Relaxed structures from a DFT study of a Ga vacancy near the interface of Al2O3 on GaN(0001)

They can include metastable forms and reference structures, such as a clean host or a free molecule. Learned potentials proposed many of the starting structures, and made any amorphous part.

A periodic cell (Al52Ga74H4N75O79, charge +3), relaxed in r2SCAN:
284
Lattice="11.4785 0 0 -0.4415 11.47 0 -0.3313 -0.3754 23.6772" pbc="T T T"
N 8.742 2.465 0.112
N 2.531 4.01 0.084
N 10.953 4.793 0.132
N 7.864 5.502 0.052
N 0.797 10.095 0.053
N 6.541 0.182 0.227
N 0.338 1.695 0.191
N 4.753 6.268 0.163
N 6.966 8.559 0.16
N 3.908 9.373 0.193
N 1.684 7.072 0.26
N 10.049 7.838 0.311
N 9.155 10.893 0.302
Ga 5.163 1.492 0.661
Ga 2.161 2.201 0.686
Ga 7.357 3.742 0.663
Ga 4.316 4.476 0.741
Ga 2.55 10.635 0.733
Ga 8.297 0.745 0.837
Ga 10.474 3.015 0.754
Ga 1.228 5.247 0.783
Ga 9.577 6.009 0.799
Ga 6.555 6.754 0.759
Ga 3.49 7.578 0.796
Ga 0.345 8.366 0.834
Ga 5.674 9.84 0.809
Ga 10.969 11.347 0.787
Ga 8.684 9.087 0.882
N 5.19 1.458 2.664
N 2.114 2.217 2.667
N 10.5 2.984 2.717
N 7.397 3.74 2.678
N 4.311 4.502 2.714
N 1.232 5.269 2.733
N 6.531 6.798 2.73
N 3.448 7.572 2.743
N 2.546 10.638 2.717
N 10.956 11.393 2.748
N 8.281 0.713 2.775
N 9.613 6.026 2.768
N 0.357 8.343 2.796
N 8.722 9.102 2.824
N 5.653 9.874 2.757
Ga 3.438 0.962 3.312
Ga 0.358 1.726 3.33
Ga 5.642 3.23 3.319
Ga 2.556 3.987 3.34
Ga 7.832 5.507 3.336
Ga 4.768 6.28 3.34
Ga 1.694 7.039 3.349
Ga 3.879 9.364 3.334
Ga 6.505 0.202 3.352
Ga 8.726 2.503 3.355
Ga 10.95 4.755 3.357
Ga 10.052 7.811 3.364
Ga 6.943 8.577 3.377
Ga 0.802 10.137 3.372
Ga 9.17 10.91 3.352
N 6.513 0.2 5.321
N 3.429 0.973 5.29
N 0.351 1.73 5.309
N 8.741 2.493 5.333
N 5.643 3.245 5.298
N 2.545 3.995 5.312
N 10.952 4.756 5.328
N 7.836 5.529 5.306
N 4.768 6.301 5.307
N 1.694 7.03 5.309
N 6.949 8.6 5.34
N 3.877 9.364 5.303
N 9.167 10.918 5.322
N 10.052 7.821 5.383
N 0.79 10.139 5.376
Ga 0.393 8.3 5.84
Ga 11.355 -0.024 5.901
Ga 8.272 0.716 5.944
Ga 5.189 1.477 5.932
Ga 7.399 3.754 5.941
Ga 4.312 4.519 5.917
Ga 9.597 5.985 5.893
Ga 6.526 6.805 5.941
Ga 3.452 7.574 5.927
Ga 8.702 9.146 5.883
Ga 5.63 9.889 5.941
Ga 2.602 10.668 5.884
Ga 2.108 2.228 5.961
Ga 10.506 2.984 5.969
Ga 1.234 5.259 5.969
N -0.103 -0.049 7.928
N 8.29 0.691 7.92
N 5.167 1.476 7.895
N 2.092 2.22 7.943
N 7.416 3.772 7.907
N 4.303 4.54 7.872
N 1.211 5.269 7.939
N 9.61 6.024 7.909
N 6.552 6.835 7.905
N 3.437 7.595 7.877
N 0.384 8.311 7.875
N 8.741 9.146 7.901
N 5.624 9.899 7.911
N 2.566 10.662 7.895
N 10.517 2.978 7.954
Ga 10.056 7.828 8.059
Ga 0.793 10.124 8.081
Ga 6.498 0.227 8.53
Ga 8.73 2.483 8.527
Ga 5.626 3.27 8.484
Ga 4.767 6.321 8.499
Ga 6.96 8.63 8.497
Ga 3.859 9.36 8.518
Ga 3.421 0.972 8.571
Ga 0.354 1.712 8.62
Ga 2.567 4.007 8.561
Ga 10.928 4.772 8.582
Ga 7.841 5.552 8.566
Ga 1.72 7.036 8.595
Ga 9.181 10.916 8.565
N 5.622 3.295 10.409
N 4.803 6.354 10.422
N 6.979 8.692 10.445
N 6.458 0.265 10.488
N 3.368 0.947 10.542
N 8.732 2.487 10.475
N 2.591 3.982 10.526
N 7.853 5.575 10.542
N 1.761 6.984 10.492
N 3.807 9.378 10.475
N 9.228 10.922 10.532
N 0.347 1.652 10.641
N 10.885 4.766 10.572
N 10.425 7.77 10.834
N -0.095 8.346 10.795
Ga 7.362 3.742 11.052
Ga 4.364 4.593 11.084
Ga 1.245 5.282 11.071
Ga 6.508 6.872 11.112
Ga 3.432 7.569 11.132
Ga 5.607 9.938 11.057
Ga 8.204 0.764 11.173
Ga 5.164 1.586 11.164
Ga 10.464 2.958 11.162
Ga 2.128 2.262 11.27
Ga 8.508 9.373 11.301
Ga 2.867 10.73 11.362
Ga 11.196 0.059 11.505
Ga 9.506 5.742 11.482
H 8.327 0.522 12.689
O 6.647 7.411 12.844
O 4.821 1.932 12.922
O 7.316 3.369 12.86
O 4.782 4.774 12.919
O 1.076 5.011 12.876
O 3.922 7.501 12.902
O 9.122 8.882 12.897
O 5.338 9.994 12.87
O -0.111 10.699 12.966
O 1.823 2.437 13.093
O 10.358 3.008 13.073
O 2.615 10.847 13.145
O 9.033 6.061 13.21
O 0.209 7.792 13.518
Al 5.596 3.302 13.769
Al 8.175 7.638 13.761
Al 5.328 8.355 13.845
Al 8.682 2.904 13.933
Al 0.469 3.596 13.859
Al 4.046 6.056 13.945
Al 4.221 10.868 14.01
Al 0.859 6.333 14.055
Al 10.683 9.098 14.158
Al 1.16 11.221 14.358
Al 2.817 2.432 14.602
O 8.639 1.294 14.708
O 2.481 6.118 14.806
O -0.294 5.139 14.878
O 6.979 8.624 14.873
O 5.526 0.493 15.037
O 4.141 3.582 15.014
Al 9.349 5.701 15.033
O 4.298 9.403 15.003
O 0.349 0.847 15.079
O 5.128 6.852 15.054
O 9.547 7.599 15.144
O 3.014 0.76 15.243
O 6.683 2.961 15.212
O 8.974 3.981 15.238
O 9.462 10.218 15.158
O 0.719 9.756 15.287
Al 10.11 0.482 15.383
O 1.355 3.151 15.414
Al 7.035 1.161 15.614
O 7.525 5.919 15.692
Al 7.993 9.626 15.964
Al 6.511 7.311 16.172
Al 7.451 4.197 16.339
Al 4.505 0.848 16.547
Al 2.433 6.483 16.542
O 7.301 11.103 16.559
Al 0.597 1.952 16.653
Al -0.142 5.022 16.683
Al 4.069 9.147 16.698
Al 4.343 3.964 16.757
O 2.571 8.221 16.828
O 10.309 1.396 16.858
O 0.755 6.46 16.895
Al 0.985 9.138 16.912
O 9.741 5.804 16.974
Al 9.601 7.589 17.091
O 7.954 8.274 17.123
O 6.165 1.433 17.222
O 3.816 2.367 17.302
O 5.923 4.507 17.391
O 3.24 5.21 17.45
O 5.313 8.026 17.37
O 10.766 8.891 17.43
O -0.05 3.506 17.544
O 3.976 10.751 17.47
O 8.505 3.803 17.808
Al 7.169 0.363 18.099
O 1.502 1.35 18.082
Al 9.582 2.45 18.054
O 1.559 9.851 18.494
Al 9.061 5.336 18.729
O 8.503 1.189 18.788
Al 3.329 2.327 19.006
O 9.695 7.202 19.005
Al 5.071 7.67 19.095
Al 10.283 9.317 19.122
Al 1.535 -0.02 19.215
Al 5.895 4.637 19.227
O 5.912 10.782 19.25
O -0.624 11.018 19.324
Al 0.311 3.454 19.426
O 2.132 3.66 19.363
Al 2.923 5.315 19.395
O 3.744 8.811 19.433
O 8.687 10.116 19.362
Al 4.097 10.652 19.379
O 10.575 2.178 19.537
O 10.716 4.951 19.467
O 4.648 6.005 19.456
O 1.672 6.64 19.464
O 3.394 0.605 19.607
Al 9.867 0.493 19.705
O 4.817 3.266 19.685
O 7.536 5.211 19.723
Al 1.94 8.442 19.667
Al -0.192 6.663 19.831
Al 7.12 9.679 19.874
O 6.507 8.086 19.95
O 0.107 8.498 20.087
O 1.581 -0.277 21.151
O 0.535 3.619 21.334
O 3.039 5.134 21.311
O 3.982 10.625 21.332
O 9.327 0.625 21.435
O 6.729 2.071 21.357
O 5.811 4.766 21.541
O 2.034 8.65 21.486
O 3.408 2.285 21.558
Al 5.245 2.935 21.565
O 8.962 3.858 21.588
O 10.786 6.32 21.572
O 7.243 9.757 21.646
Al 3.166 0.459 21.677
Al 7.606 5.133 21.656
O 8.027 6.921 21.745
O 4.831 7.647 21.752
O 10.032 9.265 21.764
Al 0.473 9.597 21.771
Al 8.349 2.13 21.894
Al 2.237 3.64 21.871
Al 10.605 4.521 21.921
Al 6.635 8.069 21.891
Al 4.481 5.897 21.969
Al 3.665 9.006 22.01
Al 9.633 7.529 22.154
Al 8.763 10.475 22.155
H -0.018 1.296 22.846
H 6.245 -0.218 22.882
H 1.341 6.731 22.916
N 3.096 0.518 23.658
N 5.263 2.871 23.657

A periodic cell (Al52Ga74H4N75O79, charge +1), relaxed in r2SCAN:
284
Lattice="11.4785 0 0 -0.4415 11.47 0 -0.3313 -0.3754 23.6772" pbc="T T T"
N 7.857 5.501 0.044
N 0.789 10.094 0.045
N 8.736 2.463 0.112
N 2.521 4.01 0.091
N 10.949 4.792 0.126
N 6.535 0.179 0.229
N 0.331 1.692 0.198
N 4.745 6.267 0.165
N 6.958 8.557 0.153
N 3.899 9.371 0.195
N 1.678 7.067 0.257
N 10.043 7.836 0.299
N 9.15 10.892 0.294
Ga 5.155 1.49 0.67
Ga 2.154 2.199 0.699
Ga 7.351 3.742 0.671
Ga 2.538 10.632 0.745
Ga 8.294 0.741 0.845
Ga 10.468 3.017 0.765
Ga 4.308 4.474 0.75
Ga 1.217 5.248 0.801
Ga 9.571 6.007 0.8
Ga 6.55 6.753 0.767
Ga 3.479 7.575 0.81
Ga 0.339 8.364 0.834
Ga 5.667 9.835 0.818
Ga 10.962 11.342 0.8
Ga 8.678 9.085 0.88
N 5.181 1.454 2.666
N 2.108 2.214 2.674
N 10.496 2.987 2.722
N 7.391 3.739 2.679
N 4.302 4.498 2.716
N 1.22 5.272 2.748
N 6.525 6.794 2.732
N 2.532 10.632 2.723
N 8.279 0.707 2.776
N 9.606 6.022 2.752
N 3.433 7.569 2.752
N 0.349 8.342 2.779
N 8.715 9.099 2.806
N 5.646 9.868 2.758
N 10.951 11.385 2.755
Ga 3.429 0.954 3.331
Ga 0.349 1.72 3.345
Ga 5.636 3.227 3.33
Ga 6.501 0.197 3.36
Ga 8.722 2.498 3.366
Ga 2.545 3.988 3.355
Ga 10.934 4.763 3.387
Ga 7.836 5.508 3.357
Ga 4.759 6.279 3.351
Ga 1.671 7.05 3.384
Ga 10.047 7.808 3.372
Ga 6.948 8.575 3.393
Ga 3.871 9.362 3.351
Ga 0.79 10.119 3.406
Ga 9.164 10.895 3.376
N 6.51 0.196 5.317
N 3.421 0.961 5.302
N 0.344 1.728 5.312
N 8.738 2.485 5.33
N 5.638 3.239 5.299
N 2.535 3.993 5.319
N 10.932 4.771 5.349
N 7.846 5.529 5.316
N 4.752 6.298 5.306
N 1.661 7.048 5.34
N 10.043 7.815 5.326
N 6.958 8.596 5.34
N 3.872 9.363 5.309
N 9.166 10.897 5.33
N 0.776 10.112 5.395
Ga 11.354 -0.034 5.922
Ga 5.186 1.466 5.947
Ga 7.402 3.752 5.947
Ga 4.307 4.513 5.928
Ga 6.521 6.802 5.941
Ga 3.433 7.575 5.941
Ga 8.734 9.102 5.948
Ga 5.637 9.881 5.947
Ga 2.583 10.651 5.916
Ga 8.277 0.701 5.953
Ga 2.101 2.222 5.977
Ga 10.5 2.991 5.982
Ga 1.222 5.264 5.987
Ga 9.599 6.043 5.976
Ga 0.314 8.279 5.957
N -0.097 -0.044 7.921
N 8.292 0.69 7.914
N 5.17 1.461 7.902
N 7.412 3.754 7.901
N 4.3 4.525 7.875
N 1.212 5.271 7.948
N 9.602 6.064 7.941
N 6.536 6.821 7.885
N 3.427 7.594 7.882
N 8.745 9.125 7.891
N 5.625 9.898 7.9
N 2.555 10.648 7.914
N 2.091 2.215 7.951
N 10.518 2.981 7.956
N 0.3 8.299 7.965
Ga 0.774 10.103 8.143
Ga 6.511 0.213 8.546
Ga 8.734 2.474 8.538
Ga 5.629 3.256 8.496
Ga 4.763 6.314 8.494
Ga 6.967 8.621 8.491
Ga 3.876 9.356 8.536
Ga 3.421 0.962 8.588
Ga 0.348 1.708 8.637
Ga 2.561 4.005 8.57
Ga 10.909 4.792 8.58
Ga 7.837 5.542 8.555
Ga 1.691 7.055 8.6
Ga 9.18 10.893 8.553
Ga 9.989 7.83 8.696
N 5.634 3.271 10.419
N 4.814 6.327 10.413
N 7.03 8.654 10.418
N 6.503 0.248 10.503
N 8.751 2.45 10.479
N 2.589 3.981 10.532
N 7.822 5.528 10.518
N 1.801 6.997 10.496
N 3.9 9.372 10.483
N 9.261 10.832 10.501
N 3.395 0.941 10.551
N 10.883 4.809 10.563
N 0.343 1.663 10.655
N 0.925 9.761 10.834
N 0.457 8.744 10.996
Ga 8.905 8.955 10.96
Ga 7.389 3.715 11.056
Ga 4.376 4.575 11.078
Ga 1.24 5.301 11.055
Ga 6.526 6.872 11.075
Ga 3.489 7.569 11.108
Ga 5.718 9.901 11.064
Ga 8.283 0.658 11.163
Ga 5.186 1.554 11.169
Ga 10.461 2.997 11.155
Ga 2.135 2.249 11.267
Ga 9.511 5.974 11.324
Ga 2.832 10.684 11.317
Ga 11.189 0.025 11.48
H 8.449 0.569 12.689
O 6.644 7.404 12.823
O 9.194 8.902 12.801
O 4.842 1.93 12.928
O 7.322 3.365 12.873
O 4.779 4.772 12.919
O 1.097 5.037 12.869
O 3.92 7.498 12.896
O 5.364 9.985 12.868
O 1.829 2.46 13.101
O 10.38 3.013 13.075
O 9.039 6.101 13.132
O -0.175 10.787 13.058
O 2.62 10.874 13.132
O 0.249 7.858 13.522
Al 8.209 7.702 13.659
Al 5.605 3.309 13.757
Al 0.474 3.625 13.838
Al 5.34 8.351 13.815
Al 8.715 2.905 13.903
Al 4.04 6.058 13.939
Al 0.856 6.368 14.023
Al 10.671 9.186 14.04
Al 4.236 10.857 13.967
Al 1.606 -0.205 14.358
Al 2.804 2.471 14.612
O 8.639 1.319 14.732
O -0.311 5.182 14.847
O 2.469 6.139 14.806
O 6.99 8.631 14.84
O 5.515 0.478 15.031
O 4.13 3.613 15.016
Al 9.317 5.725 14.954
O 5.126 6.855 15.046
O 4.291 9.397 14.982
O 0.357 0.889 15.116
O 9.523 7.594 15.117
O 9.461 10.229 15.141
O 6.651 2.967 15.233
O 8.968 3.998 15.209
O 2.997 0.809 15.261
O 0.752 9.812 15.299
Al 10.117 0.492 15.376
O 1.337 3.2 15.422
Al 7.02 1.169 15.603
O 7.511 5.908 15.701
Al 7.992 9.631 15.932
Al 6.519 7.32 16.136
Al 7.451 4.2 16.327
Al 4.487 0.846 16.525
Al 2.413 6.473 16.542
O 7.292 11.098 16.547
Al -0.173 5.01 16.643
Al 0.587 1.963 16.655
Al 4.058 9.14 16.67
Al 4.352 3.971 16.755
O 2.556 8.215 16.838
O 10.302 1.368 16.882
O 0.752 6.41 16.94
Al 0.989 9.173 16.9
O 9.727 5.809 16.973
Al 9.601 7.594 17.033
O 7.957 8.288 17.105
O 6.148 1.42 17.218
O 3.815 2.375 17.299
O 5.924 4.502 17.404
O 5.314 8.033 17.352
O 10.776 8.882 17.415
O -0.091 3.502 17.538
O 3.25 5.217 17.453
O 3.958 10.745 17.455
O 8.5 3.799 17.798
Al 7.161 0.353 18.083
O 1.495 1.377 18.107
Al 9.573 2.447 18.05
O 1.56 9.866 18.499
Al 9.056 5.346 18.708
O 8.484 1.186 18.789
Al 3.302 2.327 18.989
O 9.694 7.22 19.002
Al 5.066 7.67 19.072
Al 10.267 9.293 19.105
Al 1.521 -0.015 19.22
Al 5.889 4.636 19.229
O 5.9 10.777 19.24
O -0.636 11.007 19.314
Al 0.296 3.456 19.418
O 2.116 3.671 19.351
Al 2.921 5.316 19.389
O 3.74 8.808 19.427
O 8.677 10.112 19.354
Al 4.082 10.65 19.359
O 10.562 2.175 19.541
O 10.699 4.951 19.473
O 4.645 6.01 19.459
O 1.674 6.642 19.477
O 3.389 0.608 19.606
Al 9.855 0.485 19.693
O 4.797 3.271 19.69
O 7.534 5.209 19.72
Al 1.936 8.444 19.661
Al -0.196 6.663 19.817
O 6.494 8.084 19.945
Al 7.109 9.676 19.865
O 0.106 8.5 20.08
O 1.569 -0.27 21.149
O 0.53 3.618 21.33
O 3.035 5.129 21.313
O 3.971 10.624 21.328
O 9.316 0.621 21.427
O 6.722 2.078 21.357
O 5.804 4.768 21.538
O 2.029 8.658 21.481
O 3.394 2.285 21.564
Al 5.233 2.937 21.565
O 8.956 3.856 21.589
O 10.783 6.322 21.565
O 7.235 9.756 21.638
Al 3.159 0.458 21.679
Al 7.601 5.132 21.655
O 8.019 6.921 21.737
O 4.822 7.648 21.754
O 10.024 9.264 21.755
Al 0.464 9.598 21.766
Al 8.343 2.129 21.895
Al 2.228 3.641 21.881
Al 10.601 4.523 21.916
Al 6.626 8.068 21.889
Al 4.473 5.898 21.972
Al 3.657 9.008 22.014
Al 9.628 7.527 22.146
Al 8.756 10.473 22.151
H 6.238 -0.221 22.885
H -0.024 1.292 22.854
H 1.337 6.719 22.913
N 3.088 0.514 23.66
N 5.255 2.87 23.657

A periodic cell (Al52Ga74H4N75O79, charge +1), relaxed in r2SCAN:
284
Lattice="11.4785 0 0 -0.4415 11.47 0 -0.3313 -0.3754 23.6772" pbc="T T T"
N 7.857 5.499 0.044
N 0.789 10.093 0.043
N 8.737 2.461 0.113
N 2.521 4.008 0.092
N 10.949 4.79 0.126
N 6.534 0.178 0.23
N 0.331 1.691 0.197
N 4.745 6.266 0.164
N 6.957 8.556 0.153
N 3.899 9.37 0.195
N 1.679 7.066 0.255
N 10.042 7.835 0.297
N 9.149 10.89 0.293
Ga 5.154 1.488 0.672
Ga 2.154 2.196 0.701
Ga 7.351 3.74 0.672
Ga 2.538 10.631 0.745
Ga 8.294 0.739 0.845
Ga 10.469 3.015 0.765
Ga 4.308 4.474 0.751
Ga 1.217 5.247 0.801
Ga 9.571 6.006 0.799
Ga 6.55 6.751 0.768
Ga 3.479 7.574 0.81
Ga 0.339 8.363 0.831
Ga 5.666 9.834 0.819
Ga 10.962 11.341 0.798
Ga 8.678 9.084 0.88
N 5.179 1.451 2.668
N 2.108 2.211 2.675
N 10.496 2.984 2.722
N 7.39 3.737 2.679
N 4.302 4.497 2.716
N 1.221 5.27 2.747
N 6.525 6.793 2.731
N 2.533 10.631 2.72
N 8.279 0.705 2.776
N 9.606 6.02 2.751
N 3.433 7.569 2.752
N 0.35 8.339 2.774
N 8.715 9.098 2.805
N 5.645 9.866 2.759
N 10.951 11.384 2.75
Ga 3.428 0.949 3.335
Ga 0.349 1.716 3.347
Ga 5.635 3.225 3.331
Ga 6.501 0.196 3.361
Ga 8.722 2.496 3.365
Ga 2.545 3.985 3.355
Ga 10.934 4.761 3.386
Ga 7.836 5.507 3.356
Ga 4.758 6.278 3.35
Ga 1.671 7.049 3.383
Ga 10.048 7.807 3.369
Ga 6.947 8.574 3.394
Ga 3.868 9.363 3.354
Ga 0.789 10.117 3.402
Ga 9.166 10.894 3.377
N 6.51 0.195 5.318
N 3.419 0.954 5.307
N 0.344 1.722 5.314
N 8.739 2.483 5.33
N 5.637 3.236 5.3
N 2.536 3.99 5.319
N 10.932 4.769 5.347
N 7.846 5.527 5.315
N 4.753 6.297 5.306
N 1.662 7.046 5.337
N 10.043 7.813 5.322
N 6.957 8.595 5.34
N 3.868 9.365 5.312
N 9.168 10.896 5.33
N 0.774 10.108 5.38
Ga 11.361 -0.044 5.932
Ga 5.184 1.462 5.947
Ga 7.402 3.751 5.945
Ga 4.306 4.512 5.926
Ga 6.522 6.801 5.939
Ga 3.433 7.575 5.939
Ga 8.737 9.102 5.946
Ga 5.635 9.88 5.946
Ga 2.567 10.643 5.93
Ga 8.279 0.699 5.95
Ga 2.1 2.218 5.977
Ga 10.502 2.987 5.98
Ga 1.222 5.263 5.982
Ga 9.601 6.043 5.974
Ga 0.316 8.284 5.951
N -0.095 -0.051 7.918
N 8.291 0.691 7.913
N 5.168 1.46 7.905
N 7.413 3.754 7.899
N 4.3 4.525 7.875
N 1.213 5.266 7.944
N 9.602 6.062 7.939
N 6.538 6.82 7.884
N 3.431 7.596 7.881
N 0.297 8.283 7.941
N 8.749 9.123 7.89
N 5.626 9.898 7.901
N 2.539 10.639 7.926
N 2.093 2.212 7.954
N 10.519 2.98 7.955
Ga 0.756 10.084 8.235
Ga 6.513 0.214 8.543
Ga 8.735 2.474 8.535
Ga 5.63 3.257 8.491
Ga 4.765 6.314 8.49
Ga 6.971 8.62 8.485
Ga 3.874 9.36 8.533
Ga 9.182 10.895 8.548
Ga 3.418 0.953 8.584
Ga 0.347 1.702 8.63
Ga 2.561 4.004 8.569
Ga 10.912 4.791 8.576
Ga 7.839 5.541 8.552
Ga 1.69 7.053 8.586
Ga 9.997 7.827 8.686
N 5.643 3.284 10.415
N 4.821 6.329 10.41
N 7.047 8.65 10.414
N 0.657 9.737 10.446
N 6.506 0.25 10.503
N 8.753 2.455 10.478
N 2.591 3.987 10.534
N 7.832 5.535 10.516
N 1.802 7.004 10.479
N 3.916 9.374 10.485
N 9.254 10.84 10.5
N 3.403 0.951 10.557
N 10.886 4.814 10.561
N 0.346 1.669 10.654
Ga 8.922 8.952 10.954
Ga 7.398 3.727 11.057
Ga 4.377 4.58 11.077
Ga 1.238 5.312 11.056
Ga 6.534 6.872 11.072
Ga 3.495 7.563 11.104
Ga 5.75 9.895 11.062
Ga 8.287 0.666 11.162
Ga 5.21 1.576 11.168
Ga 10.463 3.004 11.151
N 1.062 9.022 11.216
Ga 2.133 2.257 11.271
Ga 9.521 5.987 11.323
Ga 2.981 10.731 11.376
Ga 11.184 0.037 11.476
H 8.447 0.578 12.689
O 6.646 7.412 12.819
O 9.194 8.912 12.8
O 4.855 1.934 12.926
O 7.323 3.372 12.874
O 4.776 4.774 12.919
O 1.095 5.036 12.869
O 3.917 7.498 12.895
O 5.354 9.989 12.863
O -0.149 10.776 13.032
O 1.832 2.46 13.106
O 10.379 3.013 13.072
O 9.036 6.104 13.13
O 2.643 10.887 13.156
O 0.218 7.841 13.539
Al 8.213 7.707 13.659
Al 5.606 3.315 13.76
Al 0.471 3.625 13.839
Al 5.34 8.344 13.815
Al 8.716 2.908 13.9
Al 4.035 6.057 13.94
Al 0.848 6.362 14.03
Al 10.676 9.197 14.027
Al 4.253 10.852 13.994
Al 1.606 -0.195 14.359
Al 2.8 2.478 14.623
O 8.635 1.324 14.732
O -0.317 5.175 14.848
O 2.465 6.138 14.807
O 6.986 8.633 14.839
O 5.514 0.487 15.042
O 4.128 3.619 15.019
Al 9.309 5.725 14.954
O 5.126 6.853 15.041
O 4.302 9.391 14.992
O 0.346 0.894 15.101
O 9.502 7.59 15.122
O 9.461 10.231 15.133
O 6.645 2.97 15.238
O 8.962 3.999 15.209
O 2.989 0.819 15.276
O 0.753 9.82 15.293
Al 10.11 0.494 15.375
O 1.332 3.202 15.425
Al 7.02 1.176 15.611
O 7.504 5.905 15.707
Al 7.993 9.631 15.929
Al 6.517 7.321 16.136
Al 7.449 4.2 16.333
Al 4.484 0.852 16.537
Al 2.408 6.473 16.544
O 7.296 11.102 16.546
Al -0.18 5.006 16.644
Al 0.584 1.961 16.653
Al 4.056 9.136 16.68
Al 4.352 3.975 16.759
O 2.55 8.215 16.833
O 10.301 1.365 16.882
O 0.748 6.404 16.94
Al 0.984 9.177 16.895
O 9.722 5.807 16.974
Al 9.594 7.593 17.032
O 7.951 8.293 17.107
O 6.149 1.421 17.227
O 3.816 2.381 17.307
O 5.924 4.502 17.411
O 5.309 8.025 17.354
O 10.772 8.882 17.41
O -0.097 3.498 17.539
O 3.25 5.221 17.455
O 3.958 10.745 17.457
O 8.5 3.796 17.8
Al 7.165 0.35 18.085
O 1.491 1.371 18.1
Al 9.576 2.446 18.052
O 1.558 9.865 18.494
Al 9.055 5.344 18.709
O 8.487 1.185 18.791
Al 3.311 2.331 19.001
O 9.693 7.222 19.001
Al 5.065 7.667 19.076
Al 10.266 9.29 19.102
Al 1.52 -0.015 19.216
Al 5.89 4.636 19.236
O 5.901 10.773 19.239
O 2.117 3.67 19.35
O -0.636 11.004 19.313
Al 0.296 3.455 19.419
Al 2.918 5.316 19.391
O 3.739 8.807 19.422
O 8.676 10.111 19.353
Al 4.083 10.649 19.362
O 10.565 2.173 19.543
O 10.7 4.951 19.471
O 4.643 6.007 19.464
O 1.673 6.642 19.476
O 3.389 0.608 19.604
Al 9.856 0.483 19.694
O 4.802 3.269 19.696
O 7.536 5.208 19.722
Al 1.934 8.445 19.658
Al -0.197 6.663 19.816
O 6.494 8.08 19.945
Al 7.109 9.672 19.864
O 0.105 8.5 20.077
O 1.569 -0.271 21.146
O 0.531 3.618 21.33
O 3.034 5.128 21.314
O 3.97 10.623 21.326
O 9.316 0.619 21.427
O 6.723 2.076 21.359
O 5.805 4.767 21.538
O 2.029 8.658 21.478
O 3.393 2.284 21.561
Al 5.235 2.935 21.57
O 8.957 3.854 21.589
O 10.783 6.321 21.563
O 7.235 9.754 21.637
Al 3.157 0.457 21.68
Al 7.602 5.131 21.657
O 8.019 6.92 21.738
O 4.821 7.647 21.752
O 10.023 9.263 21.753
Al 0.463 9.597 21.764
Al 8.344 2.127 21.897
Al 2.227 3.64 21.883
Al 10.601 4.522 21.918
Al 6.625 8.066 21.89
Al 4.473 5.897 21.972
Al 3.656 9.006 22.015
Al 9.627 7.526 22.146
Al 8.755 10.471 22.15
H 6.237 -0.222 22.886
H -0.023 1.293 22.852
H 1.34 6.716 22.912
N 3.088 0.513 23.659
N 5.254 2.868 23.657
